Relaxed structures from a DFT study of SiCl4 adsorbed on InP(100)-(2×2), ending in P dimers with one H each

They can include metastable forms and reference structures, such as a clean host or a free molecule. Learned potentials proposed many of the starting structures, and made any amorphous part.

A slab (Cl4H8In32P40Si), relaxed in r2SCAN+rVV10 with the first 36 atoms held:
85
Lattice="11.7716 0 0 0 11.7716 0 0 0 35" pbc="T T F"
H 9.888 3.954 5
H 4.827 4.875 5
H 4.002 9.84 5
H 10.713 10.761 5
P 0.841 0.858 5.992
P 7.988 2.084 5.992
P 6.727 6.744 5.992
P 2.102 7.97 5.992
P 9.548 3.659 6.342
P 5.167 5.169 6.342
P 3.662 9.545 6.342
P 11.052 11.055 6.342
In 8.865 0.208 7.516
In 11.735 2.735 7.516
In 6.096 2.969 7.502
In 8.619 5.86 7.502
In 2.979 6.093 7.516
In 5.849 8.621 7.516
In 0.21 8.854 7.502
In 2.733 11.746 7.502
P 4.414 1.472 8.81
P 10.3 7.357 8.81
P 1.472 4.414 8.851
P 7.357 10.3 8.851
P 7.357 4.414 9.139
P 1.472 10.3 9.139
P 10.3 1.472 9.177
P 4.414 7.357 9.177
In 0 0 10.48
In 5.886 0 10.48
In 2.943 2.943 10.48
In 8.829 2.943 10.48
In 0 5.886 10.48
In 5.886 5.886 10.48
In 2.943 8.829 10.48
In 8.829 8.829 10.48
P 4.47 4.343 11.947
P 10.245 4.486 11.945
P 10.355 10.23 11.946
P 4.359 10.372 11.945
P 1.544 1.417 11.956
P 7.285 1.527 11.959
P 7.429 7.302 11.956
P 1.401 7.412 11.958
In 0.009 2.965 13.242
In 2.936 5.865 13.246
In 5.893 8.849 13.242
In 8.821 11.751 13.245
In 2.976 0.013 13.592
In 5.859 2.937 13.597
In 8.85 5.887 13.592
In 11.744 8.823 13.592
P 10.301 1.474 14.609
P 4.418 7.356 14.612
P 1.473 4.412 14.66
P 7.355 10.299 14.658
P 7.355 4.414 15.142
P 1.475 10.305 15.127
P 4.416 1.474 15.193
P 10.296 7.353 15.177
In 11.712 0.257 16.329
In 8.899 2.687 16.341
In 5.81 6.136 16.349
In 3.013 8.584 16.328
In 2.691 3.015 16.389
In 0.248 5.82 16.37
In 8.57 8.886 16.37
In 6.144 11.705 16.381
P 11.046 3.658 17.529
P 3.646 5.194 17.529
P 5.161 9.545 17.528
P 9.577 11.034 17.508
P 8.025 0.826 17.877
P 0.83 2.09 17.892
P 2.093 6.76 17.877
P 6.716 7.978 17.893
H 9.924 10.722 18.845
H 10.699 3.971 18.865
H 3.977 4.896 18.871
H 4.812 9.859 18.864
Cl 4.703 1.818 19.348
Cl 7.061 4.158 19.306
Si 5.923 2.968 20.497
Cl 7.098 1.804 21.645
Cl 4.775 4.148 21.668

A slab (Cl4H8In32P40Si), relaxed in r2SCAN+rVV10 with the first 36 atoms held:
85
Lattice="11.7716 0 0 0 11.7716 0 0 0 35" pbc="T T F"
H 9.888 3.954 5
H 4.827 4.875 5
H 4.002 9.84 5
H 10.713 10.761 5
P 0.841 0.858 5.992
P 7.988 2.084 5.992
P 6.727 6.744 5.992
P 2.102 7.97 5.992
P 9.548 3.659 6.342
P 5.167 5.169 6.342
P 3.662 9.545 6.342
P 11.052 11.055 6.342
In 8.865 0.208 7.516
In 11.735 2.735 7.516
In 6.096 2.969 7.502
In 8.619 5.86 7.502
In 2.979 6.093 7.516
In 5.849 8.621 7.516
In 0.21 8.854 7.502
In 2.733 11.746 7.502
P 4.414 1.472 8.81
P 10.3 7.357 8.81
P 1.472 4.414 8.851
P 7.357 10.3 8.851
P 7.357 4.414 9.139
P 1.472 10.3 9.139
P 10.3 1.472 9.177
P 4.414 7.357 9.177
In 0 0 10.48
In 5.886 0 10.48
In 2.943 2.943 10.48
In 8.829 2.943 10.48
In 0 5.886 10.48
In 5.886 5.886 10.48
In 2.943 8.829 10.48
In 8.829 8.829 10.48
P 4.469 4.344 11.946
P 10.245 4.486 11.945
P 10.356 10.229 11.947
P 4.359 10.371 11.945
P 1.543 1.416 11.956
P 7.287 1.526 11.958
P 7.43 7.303 11.956
P 1.399 7.413 11.959
In 0.007 2.963 13.242
In 2.935 5.865 13.245
In 5.895 8.85 13.242
In 8.821 11.751 13.246
In 2.964 0.001 13.592
In 5.858 2.937 13.592
In 8.862 5.898 13.592
In 11.744 8.823 13.598
P 10.303 1.47 14.612
P 4.415 7.36 14.609
P 1.469 4.414 14.657
P 7.359 10.297 14.66
P 7.361 4.419 15.127
P 1.469 10.3 15.143
P 4.41 1.468 15.177
P 10.301 7.36 15.192
In 11.696 0.251 16.349
In 8.898 2.698 16.329
In 5.825 6.142 16.329
In 3.013 8.573 16.341
In 2.684 3 16.369
In 0.257 5.82 16.381
In 8.577 8.901 16.389
In 6.133 11.705 16.369
P 11.046 3.66 17.528
P 3.691 5.149 17.508
P 5.159 9.544 17.529
P 9.531 11.08 17.529
P 7.977 0.874 17.876
P 0.83 2.093 17.893
P 2.139 6.711 17.876
P 6.715 7.976 17.892
H 4.037 4.836 18.844
H 10.697 3.973 18.864
H 4.812 9.857 18.865
H 9.863 10.783 18.871
Cl 10.584 7.697 19.344
Cl 1.164 10.042 19.308
Si 0.031 8.845 20.496
Cl 1.21 7.681 21.639
Cl 10.651 10.019 21.671

A slab (Cl4H8In32P40Si), relaxed in r2SCAN+rVV10 with the first 36 atoms held:
85
Lattice="11.7716 0 0 0 11.7716 0 0 0 35" pbc="T T F"
H 9.888 3.954 5
H 4.827 4.875 5
H 4.002 9.84 5
H 10.713 10.761 5
P 0.841 0.858 5.992
P 7.988 2.084 5.992
P 6.727 6.744 5.992
P 2.102 7.97 5.992
P 9.548 3.659 6.342
P 5.167 5.169 6.342
P 3.662 9.545 6.342
P 11.052 11.055 6.342
In 8.865 0.208 7.516
In 11.735 2.735 7.516
In 6.096 2.969 7.502
In 8.619 5.86 7.502
In 2.979 6.093 7.516
In 5.849 8.621 7.516
In 0.21 8.854 7.502
In 2.733 11.746 7.502
P 4.414 1.472 8.81
P 10.3 7.357 8.81
P 1.472 4.414 8.851
P 7.357 10.3 8.851
P 7.357 4.414 9.139
P 1.472 10.3 9.139
P 10.3 1.472 9.177
P 4.414 7.357 9.177
In 0 0 10.48
In 5.886 0 10.48
In 2.943 2.943 10.48
In 8.829 2.943 10.48
In 0 5.886 10.48
In 5.886 5.886 10.48
In 2.943 8.829 10.48
In 8.829 8.829 10.48
P 4.47 4.343 11.945
P 10.245 4.486 11.947
P 10.355 10.228 11.945
P 4.36 10.371 11.946
P 1.542 1.417 11.958
P 7.286 1.527 11.956
P 7.43 7.302 11.959
P 1.399 7.412 11.956
In 0.008 2.964 13.246
In 2.934 5.864 13.242
In 5.894 8.849 13.245
In 8.822 11.752 13.242
In 2.971 0.006 13.592
In 5.865 2.942 13.592
In 8.856 5.892 13.597
In 11.739 8.816 13.592
P 10.297 1.473 14.612
P 4.413 7.355 14.609
P 1.47 4.418 14.66
P 7.36 10.301 14.657
P 7.36 4.415 15.143
P 1.468 10.296 15.127
P 4.419 1.476 15.177
P 10.299 7.355 15.192
In 11.702 0.245 16.329
In 8.905 2.692 16.349
In 5.815 6.142 16.341
In 3.003 8.572 16.329
In 2.696 3.009 16.369
In 0.252 5.813 16.389
In 8.571 8.895 16.381
In 6.144 11.715 16.369
P 11.069 3.635 17.529
P 3.669 5.171 17.529
P 5.138 9.566 17.507
P 9.555 11.055 17.528
P 7.999 0.85 17.892
P 0.852 2.07 17.877
P 2.113 6.739 17.892
P 6.689 8.003 17.876
H 4.791 9.879 18.844
H 10.737 3.932 18.871
H 4.017 4.858 18.865
H 9.903 10.742 18.864
Cl 7.658 4.67 19.305
Cl 10.011 7.014 19.352
Si 8.788 5.865 20.498
Cl 7.606 7.027 21.639
Cl 9.935 4.689 21.675

A slab (Cl4H8In32P40Si), relaxed in r2SCAN+rVV10 with the first 36 atoms held:
85
Lattice="11.7716 0 0 0 11.7716 0 0 0 35" pbc="T T F"
H 9.888 3.954 5
H 4.827 4.875 5
H 4.002 9.84 5
H 10.713 10.761 5
P 0.841 0.858 5.992
P 7.988 2.084 5.992
P 6.727 6.744 5.992
P 2.102 7.97 5.992
P 9.548 3.659 6.342
P 5.167 5.169 6.342
P 3.662 9.545 6.342
P 11.052 11.055 6.342
In 8.865 0.208 7.516
In 11.735 2.735 7.516
In 6.096 2.969 7.502
In 8.619 5.86 7.502
In 2.979 6.093 7.516
In 5.849 8.621 7.516
In 0.21 8.854 7.502
In 2.733 11.746 7.502
P 4.414 1.472 8.81
P 10.3 7.357 8.81
P 1.472 4.414 8.851
P 7.357 10.3 8.851
P 7.357 4.414 9.139
P 1.472 10.3 9.139
P 10.3 1.472 9.177
P 4.414 7.357 9.177
In 0 0 10.48
In 5.886 0 10.48
In 2.943 2.943 10.48
In 8.829 2.943 10.48
In 0 5.886 10.48
In 5.886 5.886 10.48
In 2.943 8.829 10.48
In 8.829 8.829 10.48
P 4.47 4.343 11.945
P 10.246 4.485 11.946
P 10.356 10.229 11.945
P 4.359 10.372 11.947
P 1.544 1.416 11.959
P 7.285 1.526 11.956
P 7.428 7.303 11.958
P 1.4 7.413 11.956
In 0.008 2.963 13.245
In 2.936 5.866 13.242
In 5.893 8.85 13.246
In 8.819 11.75 13.242
In 2.97 0.006 13.597
In 5.853 2.93 13.592
In 8.856 5.892 13.592
In 11.751 8.828 13.592
P 10.299 1.469 14.609
P 4.411 7.359 14.611
P 1.474 4.415 14.657
P 7.355 10.303 14.66
P 7.353 4.41 15.126
P 1.474 10.301 15.143
P 4.413 1.469 15.192
P 10.305 7.361 15.177
In 11.701 0.256 16.341
In 8.889 2.686 16.329
In 5.816 6.131 16.328
In 3.019 8.578 16.349
In 2.685 3.009 16.38
In 0.258 5.829 16.369
In 8.581 8.895 16.369
In 6.137 11.699 16.389
P 11.023 3.68 17.507
P 3.669 5.168 17.528
P 5.183 9.52 17.529
P 9.555 11.057 17.529
P 7.999 0.853 17.892
P 0.803 2.117 17.876
P 2.113 6.735 17.892
P 6.737 7.955 17.876
H 10.677 3.993 18.844
H 4.017 4.855 18.864
H 4.851 9.817 18.871
H 9.902 10.743 18.865
Cl 4.111 1.114 19.345
Cl 1.759 10.54 19.305
Si 2.891 11.737 20.495
Cl 1.71 1.128 21.637
Cl 4.041 10.563 21.671

A slab (Cl4H8In32P40Si), relaxed in r2SCAN+rVV10 with the first 36 atoms held:
85
Lattice="11.7716 0 0 0 11.7716 0 0 0 35" pbc="T T F"
H 9.888 3.954 5
H 4.827 4.875 5
H 4.002 9.84 5
H 10.713 10.761 5
P 0.841 0.858 5.992
P 7.988 2.084 5.992
P 6.727 6.744 5.992
P 2.102 7.97 5.992
P 9.548 3.659 6.342
P 5.167 5.169 6.342
P 3.662 9.545 6.342
P 11.052 11.055 6.342
In 8.865 0.208 7.516
In 11.735 2.735 7.516
In 6.096 2.969 7.502
In 8.619 5.86 7.502
In 2.979 6.093 7.516
In 5.849 8.621 7.516
In 0.21 8.854 7.502
In 2.733 11.746 7.502
P 4.414 1.472 8.81
P 10.3 7.357 8.81
P 1.472 4.414 8.851
P 7.357 10.3 8.851
P 7.357 4.414 9.139
P 1.472 10.3 9.139
P 10.3 1.472 9.177
P 4.414 7.357 9.177
In 0 0 10.48
In 5.886 0 10.48
In 2.943 2.943 10.48
In 8.829 2.943 10.48
In 0 5.886 10.48
In 5.886 5.886 10.48
In 2.943 8.829 10.48
In 8.829 8.829 10.48
P 4.465 4.348 11.948
P 10.247 4.484 11.949
P 10.358 10.226 11.944
P 4.361 10.37 11.948
P 1.542 1.419 11.951
P 7.285 1.528 11.961
P 7.427 7.303 11.951
P 1.4 7.413 11.961
In 0.008 2.958 13.247
In 5.901 8.85 13.246
In 8.824 11.749 13.243
In 2.933 5.869 13.253
In 2.967 0.013 13.584
In 5.853 2.943 13.594
In 8.849 5.896 13.585
In 11.745 8.823 13.597
P 10.311 1.456 14.613
P 4.425 7.355 14.618
P 1.476 4.405 14.666
P 7.374 10.29 14.661
P 7.356 4.422 15.132
P 1.462 10.321 15.129
P 4.407 1.473 15.18
P 10.279 7.368 15.179
In 8.885 2.679 16.316
In 0.154 5.763 16.346
In 3.07 8.678 16.306
In 11.69 0.245 16.377
In 2.669 2.982 16.395
In 5.842 6.158 16.355
In 8.581 8.909 16.418
In 6.151 11.72 16.354
P 11.011 3.633 17.532
P 3.719 5.118 17.535
P 5.185 9.581 17.532
P 9.535 11.076 17.559
P 2.146 6.702 17.666
P 7.977 0.874 17.885
P 0.814 2.094 17.919
P 6.712 7.995 17.918
Cl 0.253 8.665 18.779
H 10.654 3.974 18.856
H 3.958 4.915 18.915
H 4.813 9.908 18.855
H 9.869 10.777 18.899
Si 1.519 7.351 19.945
Cl 0.982 5.368 20.307
Cl 3.523 7.798 20.319
Cl 0.779 8.119 21.753

A slab (Cl4H8In32P40Si), relaxed in r2SCAN+rVV10 with the first 36 atoms held:
85
Lattice="11.7716 0 0 0 11.7716 0 0 0 35" pbc="T T F"
H 9.888 3.954 5
H 4.827 4.875 5
H 4.002 9.84 5
H 10.713 10.761 5
P 0.841 0.858 5.992
P 7.988 2.084 5.992
P 6.727 6.744 5.992
P 2.102 7.97 5.992
P 9.548 3.659 6.342
P 5.167 5.169 6.342
P 3.662 9.545 6.342
P 11.052 11.055 6.342
In 8.865 0.208 7.516
In 11.735 2.735 7.516
In 6.096 2.969 7.502
In 8.619 5.86 7.502
In 2.979 6.093 7.516
In 5.849 8.621 7.516
In 0.21 8.854 7.502
In 2.733 11.746 7.502
P 4.414 1.472 8.81
P 10.3 7.357 8.81
P 1.472 4.414 8.851
P 7.357 10.3 8.851
P 7.357 4.414 9.139
P 1.472 10.3 9.139
P 10.3 1.472 9.177
P 4.414 7.357 9.177
In 0 0 10.48
In 5.886 0 10.48
In 2.943 2.943 10.48
In 8.829 2.943 10.48
In 0 5.886 10.48
In 5.886 5.886 10.48
In 2.943 8.829 10.48
In 8.829 8.829 10.48
P 7.291 1.512 11.939
P 4.45 4.356 11.937
P 10.263 4.476 11.935
P 7.413 7.325 11.949
P 1.537 1.421 11.969
P 1.424 7.4 11.968
P 10.347 10.238 11.955
P 4.365 10.357 11.964
In 8.84 0.014 13.265
In 11.763 2.949 13.279
In 2.97 5.887 13.298
In 5.857 8.807 13.292
In 5.848 2.924 13.534
In 8.847 5.894 13.528
In 2.971 0.007 13.596
In 11.763 8.827 13.57
P 10.231 1.542 14.68
P 1.458 4.433 14.671
P 4.532 7.238 14.741
P 7.313 10.344 14.65
P 7.379 4.38 14.994
P 10.305 7.338 15.144
P 1.47 10.297 15.135
P 4.405 1.505 15.184
In 11.703 0.294 16.311
In 2.985 8.507 16.286
In 8.729 9.024 16.253
In 6.168 0.03 16.388
In 2.656 3.02 16.395
In 0.223 5.808 16.408
In 8.797 2.801 16.49
In 5.853 5.755 16.56
P 5.061 9.646 17.504
P 9.585 11.088 17.542
P 11.03 3.667 17.58
P 3.563 5.162 17.639
P 6.657 8.088 17.577
P 0.815 2.09 17.909
P 2.054 6.774 17.923
P 8.011 0.842 17.957
Cl 7.12 4.4 18.405
H 10.726 4 18.921
H 4.829 9.807 18.892
H 9.911 10.677 18.855
H 3.874 4.83 18.977
Cl 9.161 7.188 19.717
Si 7.288 8.001 19.707
Cl 7.404 9.87 20.513
Cl 6.015 6.916 20.852

A slab (Cl4H8In32P40Si), relaxed in r2SCAN+rVV10 with the first 36 atoms held:
85
Lattice="11.7716 0 0 0 11.7716 0 0 0 35" pbc="T T F"
H 9.888 3.954 5
H 4.827 4.875 5
H 4.002 9.84 5
H 10.713 10.761 5
P 0.841 0.858 5.992
P 7.988 2.084 5.992
P 6.727 6.744 5.992
P 2.102 7.97 5.992
P 9.548 3.659 6.342
P 5.167 5.169 6.342
P 3.662 9.545 6.342
P 11.052 11.055 6.342
In 8.865 0.208 7.516
In 11.735 2.735 7.516
In 6.096 2.969 7.502
In 8.619 5.86 7.502
In 2.979 6.093 7.516
In 5.849 8.621 7.516
In 0.21 8.854 7.502
In 2.733 11.746 7.502
P 4.414 1.472 8.81
P 10.3 7.357 8.81
P 1.472 4.414 8.851
P 7.357 10.3 8.851
P 7.357 4.414 9.139
P 1.472 10.3 9.139
P 10.3 1.472 9.177
P 4.414 7.357 9.177
In 0 0 10.48
In 5.886 0 10.48
In 2.943 2.943 10.48
In 8.829 2.943 10.48
In 0 5.886 10.48
In 5.886 5.886 10.48
In 2.943 8.829 10.48
In 8.829 8.829 10.48
P 1.538 1.431 11.938
P 1.416 7.39 11.949
P 10.337 10.239 11.935
P 4.379 10.359 11.937
P 7.292 1.522 11.968
P 4.464 4.358 11.964
P 10.253 4.477 11.955
P 7.405 7.315 11.968
In 11.759 2.929 13.265
In 2.972 5.907 13.291
In 5.859 8.829 13.298
In 8.837 11.765 13.279
In 2.981 0.019 13.532
In 11.753 8.82 13.529
In 5.858 2.937 13.596
In 8.838 5.888 13.571
P 1.515 4.371 14.65
P 10.368 1.402 14.68
P 4.298 7.477 14.74
P 7.371 10.282 14.671
P 1.45 10.335 14.993
P 7.359 4.418 15.135
P 10.295 7.377 15.144
P 4.424 1.438 15.182
In 8.897 2.65 16.311
In 0.1 5.69 16.253
In 5.844 6.207 16.286
In 2.661 2.913 16.386
In 8.604 8.907 16.409
In 6.172 11.696 16.394
In 0.03 0.143 16.488
In 2.976 8.957 16.558
P 11.016 3.627 17.544
P 3.768 5.067 17.504
P 2.173 6.625 17.575
P 5.263 9.556 17.637
P 9.571 11.048 17.581
P 8.014 0.853 17.909
P 6.771 7.942 17.923
P 0.819 2.101 17.955
Cl 1.699 10.306 18.406
H 10.692 4.037 18.858
H 3.999 4.905 18.892
H 9.877 10.715 18.921
H 4.949 9.886 18.975
Si 1.543 6.71 19.706
Cl 11.435 7.508 19.718
Cl 1.442 4.841 20.515
Cl 2.811 7.807 20.848
